Relaxed structures: P63/mmc WSe2(0001) on P3121 Te(10-10)

11 cells of WSe2(0001) on 4 of Te(10-10), with [5-4-10] along [1-210]; the film is strained by +4.2% and −1.6% in the plane and −0.2% along its normal. The learned potential PET-MAD placed the film on the substrate, for up to three pairs of terminations. DFT then relaxed up to 6 Å on each side of the interface, with the rest of the substrate held and the rest of the film rigid, and the same atoms of each slab alone.

The interface (88 Se, 72 Te and 44 W atoms), relaxed in r2SCAN+rVV10:
204
Lattice="8.9331 0 0 0 11.9007 0 0 0 61.44" pbc="T T F"
Te 2.749 5.838 6.798
Te 7.215 5.838 6.798
Te 2.749 11.788 6.798
Te 7.215 11.788 6.798
Te 1.069 1.902 7.711
Te 5.535 1.902 7.711
Te 1.069 7.852 7.711
Te 5.535 7.852 7.711
Te 2.817 3.876 8.823
Te 7.284 3.876 8.823
Te 2.817 9.826 8.823
Te 7.284 9.826 8.823
Te 0.573 5.936 10.719
Te 5.039 5.936 10.719
Te 0.573 11.886 10.719
Te 5.039 11.886 10.719
Te 3.282 1.983 11.732
Te 7.748 1.983 11.732
Te 3.282 7.934 11.732
Te 7.748 7.934 11.732
Te 0.592 3.967 12.758
Te 5.059 3.967 12.758
Te 0.592 9.917 12.758
Te 5.059 9.917 12.758
Te 2.826 0 14.574
Te 7.292 0 14.574
Te 2.826 5.95 14.574
Te 7.292 5.95 14.574
Te 1.048 1.983 15.6
Te 5.515 1.983 15.6
Te 1.048 7.934 15.6
Te 5.515 7.934 15.6
Te 2.826 3.967 16.626
Te 7.292 3.967 16.626
Te 2.826 9.917 16.626
Te 7.292 9.917 16.626
Te 0.592 0 18.442
Te 5.059 0 18.442
Te 0.592 5.95 18.442
Te 5.059 5.95 18.442
Te 3.282 1.983 19.468
Te 7.748 1.983 19.468
Te 3.282 7.934 19.468
Te 7.748 7.934 19.468
Te 0.592 3.967 20.494
Te 5.059 3.967 20.494
Te 0.592 9.917 20.494
Te 5.059 9.917 20.494
Te 2.826 0 22.31
Te 7.292 0 22.31
Te 2.826 5.95 22.31
Te 7.292 5.95 22.31
Te 1.048 1.983 23.336
Te 5.515 1.983 23.336
Te 1.048 7.934 23.336
Te 5.515 7.934 23.336
Te 2.807 3.976 24.355
Te 7.273 3.981 24.362
Te 2.807 9.923 24.36
Te 7.279 9.923 24.356
Te 0.532 0.07 26.179
Te 5.031 0.058 26.168
Te 5.038 6.011 26.23
Te 0.575 6.014 26.264
Te 3.216 1.993 27.241
Te 7.686 2.022 27.27
Te 3.304 8.001 27.319
Te 7.758 8.004 27.339
Te 0.471 4.02 28.231
Te 4.898 4.011 28.201
Te 5.053 10.011 28.183
Te 0.491 10.075 28.237
Se 1.255 0.549 31.531
Se 4.508 1.636 31.535
Se 7.752 2.72 31.542
Se 6.126 8.12 31.549
Se 6.939 11.366 31.534
Se 2.079 3.799 31.552
Se 5.33 4.892 31.578
Se 8.565 5.965 31.556
Se 2.881 7.04 31.554
Se 0.443 9.182 31.572
Se 3.677 10.278 31.562
W 3.152 0.213 33.191
W 6.404 1.29 33.189
W 0.719 2.371 33.189
W 3.975 3.455 33.201
W 7.226 4.539 33.209
W 1.531 5.619 33.204
W 4.777 6.708 33.215
W 8.02 7.777 33.214
W 2.341 8.857 33.216
W 5.589 9.948 33.195
W 8.838 11.028 33.189
Se 1.255 0.549 34.839
Se 4.508 1.628 34.843
Se 7.758 2.705 34.845
Se 2.071 3.788 34.846
Se 6.941 11.371 34.84
Se 5.323 4.877 34.859
Se 8.57 5.957 34.863
Se 2.878 7.036 34.865
Se 6.123 8.132 34.859
Se 0.438 9.21 34.856
Se 3.692 10.295 34.851
Se 3.158 0.215 38.081
Se 6.406 1.297 38.081
Se 0.722 2.378 38.081
Se 3.97 3.46 38.081
Se 7.218 4.542 38.081
Se 1.534 5.624 38.081
Se 4.782 6.706 38.081
Se 8.03 7.788 38.081
Se 2.346 8.87 38.081
Se 5.594 9.951 38.081
Se 8.842 11.033 38.081
W 1.259 0.554 39.733
W 4.507 1.636 39.733
W 7.755 2.718 39.733
W 2.071 3.8 39.733
W 5.319 4.882 39.733
W 8.568 5.964 39.733
W 2.883 7.046 39.733
W 6.131 8.128 39.733
W 0.447 9.21 39.733
W 3.695 10.291 39.733
W 6.943 11.373 39.733
Se 3.157 0.212 41.386
Se 6.405 1.294 41.386
Se 0.72 2.376 41.386
Se 3.969 3.458 41.386
Se 7.217 4.54 41.386
Se 1.532 5.622 41.386
Se 4.781 6.704 41.386
Se 8.029 7.785 41.386
Se 2.345 8.867 41.386
Se 5.593 9.949 41.386
Se 8.841 11.031 41.386
Se 1.249 0.557 44.612
Se 4.498 1.639 44.612
Se 7.746 2.721 44.612
Se 2.062 3.803 44.612
Se 5.31 4.885 44.612
Se 8.558 5.967 44.612
Se 2.874 7.049 44.612
Se 6.122 8.131 44.612
Se 0.437 9.213 44.612
Se 3.686 10.294 44.612
Se 6.934 11.376 44.612
W 3.148 0.217 46.264
W 6.397 1.299 46.264
W 0.712 2.381 46.264
W 3.96 3.463 46.264
W 7.209 4.545 46.264
W 1.524 5.627 46.264
W 4.772 6.709 46.264
W 8.021 7.791 46.264
W 2.336 8.873 46.264
W 5.585 9.954 46.264
W 8.833 11.036 46.264
Se 1.25 0.559 47.916
Se 4.498 1.641 47.916
Se 7.747 2.723 47.916
Se 2.062 3.804 47.916
Se 5.311 4.886 47.916
Se 8.559 5.968 47.916
Se 2.874 7.05 47.916
Se 6.123 8.132 47.916
Se 0.438 9.214 47.916
Se 3.686 10.296 47.916
Se 6.935 11.378 47.916
Se 3.185 0.248 51.247
Se 6.433 1.33 51.247
Se 0.748 2.411 51.247
Se 3.997 3.493 51.247
Se 7.245 4.575 51.247
Se 1.56 5.657 51.247
Se 4.809 6.739 51.247
Se 8.057 7.821 51.247
Se 2.373 8.903 51.247
Se 5.621 9.985 51.247
Se 8.869 11.066 51.247
W 1.285 0.586 52.893
W 4.533 1.668 52.893
W 7.782 2.75 52.893
W 2.097 3.832 52.893
W 5.346 4.913 52.893
W 8.594 5.995 52.893
W 2.909 7.077 52.893
W 6.158 8.159 52.893
W 0.473 9.241 52.893
W 3.721 10.323 52.893
W 6.97 11.405 52.893
Se 3.185 0.243 54.542
Se 6.434 1.325 54.542
Se 0.749 2.407 54.542
Se 3.998 3.489 54.542
Se 7.246 4.571 54.542
Se 1.561 5.652 54.542
Se 4.81 6.734 54.542
Se 8.058 7.816 54.542
Se 2.373 8.898 54.542
Se 5.622 9.98 54.542
Se 8.87 11.062 54.542

The strained slab of P63/mmc WSe2(0001) alone (88 Se and 44 W atoms), relaxed in r2SCAN+rVV10:
132
Lattice="8.9331 0 0 0 11.9007 0 0 0 38.4" pbc="T T F"
Se 1.285 0.55 7.682
Se 4.534 1.632 7.682
Se 7.782 2.714 7.682
Se 2.098 3.796 7.682
Se 5.346 4.878 7.682
Se 8.595 5.96 7.683
Se 2.91 7.042 7.682
Se 6.158 8.124 7.682
Se 0.473 9.205 7.683
Se 3.722 10.287 7.682
Se 6.97 11.369 7.682
W 3.184 0.21 9.331
W 6.433 1.292 9.331
W 0.748 2.374 9.331
W 3.996 3.456 9.331
W 7.245 4.537 9.331
W 1.56 5.619 9.331
W 4.809 6.701 9.331
W 8.057 7.783 9.331
W 2.372 8.865 9.331
W 5.62 9.947 9.331
W 8.869 11.029 9.331
Se 1.286 0.551 10.981
Se 4.535 1.632 10.982
Se 7.783 2.714 10.982
Se 2.098 3.796 10.981
Se 5.346 4.878 10.981
Se 8.595 5.96 10.981
Se 2.91 7.042 10.981
Se 6.159 8.124 10.981
Se 0.474 9.206 10.981
Se 3.723 10.288 10.981
Se 6.971 11.37 10.982
Se 3.219 0.255 14.286
Se 6.467 1.337 14.286
Se 0.782 2.419 14.286
Se 4.031 3.501 14.286
Se 7.279 4.583 14.286
Se 1.595 5.665 14.286
Se 4.843 6.747 14.286
Se 8.091 7.829 14.286
Se 2.407 8.91 14.286
Se 5.655 9.992 14.286
Se 8.903 11.074 14.286
W 1.319 0.595 15.938
W 4.568 1.677 15.938
W 7.816 2.759 15.938
W 2.132 3.841 15.938
W 5.38 4.923 15.938
W 8.628 6.005 15.938
W 2.944 7.086 15.938
W 6.192 8.168 15.938
W 0.507 9.25 15.938
W 3.756 10.332 15.938
W 7.004 11.414 15.938
Se 3.218 0.253 17.59
Se 6.466 1.335 17.59
Se 0.781 2.417 17.59
Se 4.03 3.499 17.59
Se 7.278 4.58 17.59
Se 1.593 5.662 17.59
Se 4.842 6.744 17.59
Se 8.09 7.826 17.59
Se 2.405 8.908 17.59
Se 5.654 9.99 17.59
Se 8.902 11.072 17.59
Se 1.31 0.598 20.817
Se 4.559 1.68 20.817
Se 7.807 2.762 20.817
Se 2.122 3.844 20.817
Se 5.371 4.926 20.817
Se 8.619 6.008 20.817
Se 2.934 7.089 20.817
Se 6.183 8.171 20.817
Se 0.498 9.253 20.817
Se 3.747 10.335 20.817
Se 6.995 11.417 20.817
W 3.209 0.258 22.468
W 6.457 1.34 22.468
W 0.773 2.422 22.468
W 4.021 3.504 22.468
W 7.27 4.586 22.468
W 1.585 5.668 22.468
W 4.833 6.749 22.468
W 8.082 7.831 22.468
W 2.397 8.913 22.468
W 5.645 9.995 22.468
W 8.894 11.077 22.468
Se 1.311 0.6 24.12
Se 4.559 1.681 24.12
Se 7.808 2.763 24.12
Se 2.123 3.845 24.12
Se 5.371 4.927 24.12
Se 8.62 6.009 24.12
Se 2.935 7.091 24.12
Se 6.184 8.173 24.12
Se 0.499 9.255 24.12
Se 3.747 10.336 24.12
Se 6.996 11.418 24.12
Se 3.246 0.288 27.451
Se 6.494 1.37 27.451
Se 0.809 2.452 27.451
Se 4.058 3.534 27.451
Se 7.306 4.616 27.451
Se 1.621 5.698 27.451
Se 4.87 6.78 27.451
Se 8.118 7.862 27.451
Se 2.433 8.943 27.451
Se 5.682 10.025 27.451
Se 8.93 11.107 27.451
W 1.346 0.627 29.097
W 4.594 1.708 29.097
W 7.843 2.79 29.097
W 2.158 3.872 29.097
W 5.406 4.954 29.097
W 8.655 6.036 29.097
W 2.97 7.118 29.097
W 6.219 8.2 29.097
W 0.534 9.282 29.097
W 3.782 10.364 29.097
W 7.031 11.445 29.097
Se 3.246 0.284 30.746
Se 6.495 1.366 30.746
Se 0.81 2.447 30.746
Se 4.058 3.529 30.746
Se 7.307 4.611 30.746
Se 1.622 5.693 30.746
Se 4.871 6.775 30.746
Se 8.119 7.857 30.746
Se 2.434 8.939 30.746
Se 5.683 10.021 30.746
Se 8.931 11.103 30.746
